Relaxed surfaces of SbSe7Bi11NdO (Cm)

Miller indices refer to the conventional cell with roughly a = 21.9 Å, b = 4.2 Å, c = 14.8 Å, beta = 107.8°. A slab's termination, or an adsorbate's site, needn't be the most stable one. Unless it was free, the lattice is the bulk crystal's, which may come from another functional.

A (001) slab (11 Bi, 1 Nd, 1 O, 1 Sb and 7 Se atoms), relaxed in RPBE with the first 9 atoms held:
21
Lattice="4.1982 0 0 -2.0991 10.9704 0 0 0 27.3794" pbc="T T F"
Se 0 2.519 10.961
Se 0 9.787 11.306
Se 2.099 5.958 11.391
Bi 2.099 1.261 13.331
Bi 0 4.882 13.28
Bi 2.099 8.632 13.252
Se 0 7.284 14.776
Se 2.099 3.687 14.901
Sb 0 0.055 15.088
Se 2.099 1.283 7.675
Se 2.099 8.239 7.713
O 0 5.003 8.622
Nd 2.099 3.995 9.089
Bi 0 0.197 9.28
Bi 0 7.2 9.288
Bi -0.001 2.608 17.818
Bi -0.001 9.869 17.792
Bi 2.097 6.199 17.853
Bi 2.097 1.333 19.633
Bi -0.004 5.018 19.741
Bi 2.097 8.631 19.678

A (001) slab with H added as an adsorbate (22 Bi, 1 H, 2 Nd, 2 O, 2 Sb and 14 Se atoms), relaxed in RPBE with the first 28 atoms held:
43
Lattice="8.3963 0 0 -2.0991 10.9704 0 0 0 27.3794" pbc="T T F"
Bi -0.004 5.018 6.389
Bi 4.194 5.018 6.389
Bi 2.097 1.333 6.497
Bi 6.295 1.333 6.497
Bi 2.097 8.631 6.451
Bi 6.295 8.631 6.451
Bi -0.001 2.608 8.312
Bi 4.197 2.608 8.312
Bi 2.097 6.199 8.277
Bi 6.295 6.199 8.277
Bi -0.001 9.869 8.337
Bi 4.197 9.869 8.337
Sb 0 0.055 11.042
Sb 4.198 0.055 11.042
Se 2.099 3.687 11.228
Se 6.297 3.687 11.228
Se 0 7.284 11.353
Se 4.198 7.284 11.353
Bi 2.099 1.261 12.799
Bi 6.297 1.261 12.799
Bi 0 4.882 12.85
Bi 4.198 4.882 12.85
Bi 2.099 8.632 12.877
Bi 6.297 8.632 12.877
Se 2.099 5.958 14.738
Se 6.297 5.958 14.738
Se 0 9.787 14.824
Se 4.198 9.787 14.824
Se 4.199 2.484 15.206
Se -0.005 2.577 15.221
Bi -0.011 7.53 16.578
Bi 4.202 7.258 16.699
Bi 4.226 0.19 16.928
Bi -0.025 0.286 16.877
Nd 2.211 3.917 17.008
Nd 6.182 3.926 17.004
O 4.197 4.982 17.511
O -0.001 4.771 17.842
Se 2.074 8.329 18.299
Se 6.319 8.326 18.289
Se 2.118 1.273 18.514
Se 6.281 1.288 18.54
H -0.005 5.16 18.734

A (001) slab with OH added as an adsorbate (22 Bi, 1 H, 2 Nd, 3 O, 2 Sb and 14 Se atoms), relaxed in RPBE with the first 30 atoms held:
44
Lattice="8.3963 0 0 -2.0991 10.9704 0 0 0 27.3794" pbc="T T F"
Se 2.099 1.283 6.425
Se 6.297 1.283 6.425
Se 2.099 8.239 6.463
Se 6.297 8.239 6.463
O 0 5.003 7.372
O 4.198 5.003 7.372
Nd 2.099 3.995 7.839
Nd 6.297 3.995 7.839
Bi 0 0.197 8.03
Bi 4.198 0.197 8.03
Bi 0 7.2 8.038
Bi 4.198 7.2 8.038
Se 0 2.519 9.711
Se 4.198 2.519 9.711
Se 2.099 5.958 10.141
Se 6.297 5.958 10.141
Se 0 9.787 10.056
Se 4.198 9.787 10.056
Bi 0 4.882 12.03
Bi 4.198 4.882 12.03
Bi 2.099 8.632 12.002
Bi 6.297 8.632 12.002
Bi 2.099 1.261 12.081
Bi 6.297 1.261 12.081
Se 0 7.284 13.526
Se 4.198 7.284 13.526
Se 2.099 3.687 13.651
Se 6.297 3.687 13.651
Sb 0 0.055 13.838
Sb 4.198 0.055 13.838
Bi 4.175 2.115 16.142
Bi 0.028 2.268 16.635
Bi 0.011 9.171 16.615
Bi 4.24 9.307 16.714
Bi 2.279 5.522 17.194
Bi 6.23 5.61 17.264
Bi 2.247 0.825 18.18
Bi 6.149 0.977 18.232
Bi 2.128 8.207 18.647
Bi 6.33 8.286 18.724
Bi 0.057 4.33 18.931
Bi 4.243 4.566 19.391
O 4.199 6.418 20.554
H 4.119 6.182 21.495

A (001) slab with OH added as an adsorbate (22 Bi, 1 H, 2 Nd, 3 O, 2 Sb and 14 Se atoms), relaxed in RPBE with the first 28 atoms held:
44
Lattice="8.3963 0 0 -2.0991 10.9704 0 0 0 27.3794" pbc="T T F"
Bi -0.004 5.018 6.389
Bi 4.194 5.018 6.389
Bi 2.097 1.333 6.497
Bi 6.295 1.333 6.497
Bi 2.097 8.631 6.451
Bi 6.295 8.631 6.451
Bi -0.001 2.608 8.312
Bi 4.197 2.608 8.312
Bi 2.097 6.199 8.277
Bi 6.295 6.199 8.277
Bi -0.001 9.869 8.337
Bi 4.197 9.869 8.337
Sb 0 0.055 11.042
Sb 4.198 0.055 11.042
Se 2.099 3.687 11.228
Se 6.297 3.687 11.228
Se 0 7.284 11.353
Se 4.198 7.284 11.353
Bi 2.099 1.261 12.799
Bi 6.297 1.261 12.799
Bi 0 4.882 12.85
Bi 4.198 4.882 12.85
Bi 2.099 8.632 12.877
Bi 6.297 8.632 12.877
Se 2.099 5.958 14.738
Se 6.297 5.958 14.738
Se 0 9.787 14.824
Se 4.198 9.787 14.824
Se -0.181 2.422 14.819
Se 4.307 2.457 14.964
Bi 4.172 0.347 16.738
Bi -0.002 0.136 16.792
Bi -0.003 7.158 16.774
Bi 4.239 7.165 16.779
Nd 6.319 3.974 17.029
O -0.144 5.07 17.608
O 4.392 5.079 17.624
Se 2.083 1.356 18.306
Nd 2.123 4.536 18.32
Se 6.312 8.434 18.305
Se 6.294 1.282 18.394
Se 2.11 7.742 18.521
O 2.118 4.39 20.412
H 2.116 4.502 21.37

A (001) slab with OH added as an adsorbate (22 Bi, 1 H, 2 Nd, 3 O, 2 Sb and 14 Se atoms), relaxed in RPBE with the first 28 atoms held:
44
Lattice="8.3963 0 0 -2.0991 10.9704 0 0 0 27.3794" pbc="T T F"
Bi -0.004 5.018 6.389
Bi 4.194 5.018 6.389
Bi 2.097 1.333 6.497
Bi 6.295 1.333 6.497
Bi 2.097 8.631 6.451
Bi 6.295 8.631 6.451
Bi -0.001 2.608 8.312
Bi 4.197 2.608 8.312
Bi 2.097 6.199 8.277
Bi 6.295 6.199 8.277
Bi -0.001 9.869 8.337
Bi 4.197 9.869 8.337
Sb 0 0.055 11.042
Sb 4.198 0.055 11.042
Se 2.099 3.687 11.228
Se 6.297 3.687 11.228
Se 0 7.284 11.353
Se 4.198 7.284 11.353
Bi 2.099 1.261 12.799
Bi 6.297 1.261 12.799
Bi 0 4.882 12.85
Bi 4.198 4.882 12.85
Bi 2.099 8.632 12.877
Bi 6.297 8.632 12.877
Se 2.099 5.958 14.738
Se 6.297 5.958 14.738
Se 0 9.787 14.824
Se 4.198 9.787 14.824
Se -0.014 2.478 14.795
Se 4.236 2.376 15.015
Bi 4.146 0.073 16.842
Bi 8.337 0.085 16.833
Bi 4.077 7.183 16.809
Nd 2.247 3.835 16.872
Nd 6.364 4.019 17.135
O 0.24 4.727 17.232
Bi -0.216 6.969 17.264
O 4.167 5.001 17.449
Se 2.089 1.196 18.402
Se 6.249 1.262 18.387
Se 6.028 8.72 18.397
Se 2.047 8.197 18.471
O 6.864 5.713 18.723
H 6.202 6.251 19.192

A (001) slab (22 Bi, 2 Nd, 2 O, 2 Sb and 14 Se atoms), relaxed in RPBE with the first 28 atoms held:
42
Lattice="8.3963 0 0 -2.0991 10.9704 0 0 0 27.3794" pbc="T T F"
Bi -0.004 5.018 6.389
Bi 4.194 5.018 6.389
Bi 2.097 1.333 6.497
Bi 6.295 1.333 6.497
Bi 2.097 8.631 6.451
Bi 6.295 8.631 6.451
Bi -0.001 2.608 8.312
Bi 4.197 2.608 8.312
Bi 2.097 6.199 8.277
Bi 6.295 6.199 8.277
Bi -0.001 9.869 8.337
Bi 4.197 9.869 8.337
Sb 0 0.055 11.042
Sb 4.198 0.055 11.042
Se 2.099 3.687 11.228
Se 6.297 3.687 11.228
Se 0 7.284 11.353
Se 4.198 7.284 11.353
Bi 2.099 1.261 12.799
Bi 6.297 1.261 12.799
Bi 0 4.882 12.85
Bi 4.198 4.882 12.85
Bi 2.099 8.632 12.877
Bi 6.297 8.632 12.877
Se 2.099 5.958 14.738
Se 6.297 5.958 14.738
Se 0 9.787 14.824
Se 4.198 9.787 14.824
Se 0 2.485 15.135
Se 4.199 2.485 15.136
Bi 0.001 0.167 16.841
Bi 4.199 0.168 16.841
Bi 0.001 7.18 16.823
Bi 4.199 7.18 16.823
Nd 2.1 3.97 17.017
Nd 6.298 3.969 17.017
O 0.001 4.983 17.487
O 4.199 4.983 17.487
Se 2.1 1.267 18.441
Se 6.298 1.267 18.44
Se 2.1 8.238 18.398
Se 6.298 8.239 18.398
